Relaxed crystal structures

Y2MoO6 (P212121), relaxed in r2SCAN:
{"group": "P2_12_12_1", "cell": {"a": 5.237, "b": 8.502, "c": 20.814}, "sites": [["Y", "4a", 0.0008, 0.2587, 0.3023], ["Y", "4a", 0.0564, 0.7475, 0.9339], ["Y", "4a", 0.0545, 0.075, 0.0657], ["Y", "4a", 0.0984, 0.1017, 0.833], ["Mo", "4a", 0.0144, 0.4761, 0.8118], ["Mo", "4a", 0.0793, 0.4715, 0.0574], ["O", "4a", 0.1099, 0.8232, 0.6322], ["O", "4a", 0.0907, 0.8116, 0.3996], ["O", "4a", 0.1746, 0.6227, 0.7534], ["O", "4a", 0.1788, 0.1078, 0.3758], ["O", "4a", 0.1681, 0.0489, 0.4984], ["O", "4a", 0.2022, 0.4537, 0.6196], ["O", "4a", 0.1887, 0.3873, 0.4997], ["O", "4a", 0.2115, 0.1224, 0.6335], ["O", "4a", 0.2215, 0.3195, 0.7765], ["O", "4a", 0.2418, 0.3167, 0.0153], ["O", "4a", 0.2258, 0.4439, 0.37], ["O", "4a", 0.2339, 0.0169, 0.2448]]}

Y2MoO6 (P212121), relaxed in r2SCAN+U:
{"group": "P2_12_12_1", "cell": {"a": 5.237, "b": 8.505, "c": 20.814}, "sites": [["Y", "4a", 0.0014, 0.258, 0.302], ["Y", "4a", 0.0557, 0.7474, 0.9337], ["Y", "4a", 0.0537, 0.0757, 0.0657], ["Y", "4a", 0.0982, 0.102, 0.8331], ["Mo", "4a", 0.0143, 0.4762, 0.8117], ["Mo", "4a", 0.0788, 0.4721, 0.0573], ["O", "4a", 0.1106, 0.8235, 0.6322], ["O", "4a", 0.0912, 0.8119, 0.3997], ["O", "4a", 0.1748, 0.6227, 0.7534], ["O", "4a", 0.178, 0.1077, 0.3761], ["O", "4a", 0.1689, 0.0487, 0.4986], ["O", "4a", 0.2018, 0.4538, 0.6196], ["O", "4a", 0.19, 0.387, 0.4999], ["O", "4a", 0.211, 0.1226, 0.634], ["O", "4a", 0.2218, 0.3195, 0.7767], ["O", "4a", 0.2418, 0.3171, 0.0153], ["O", "4a", 0.2258, 0.4439, 0.37], ["O", "4a", 0.2345, 0.0175, 0.2451]]}
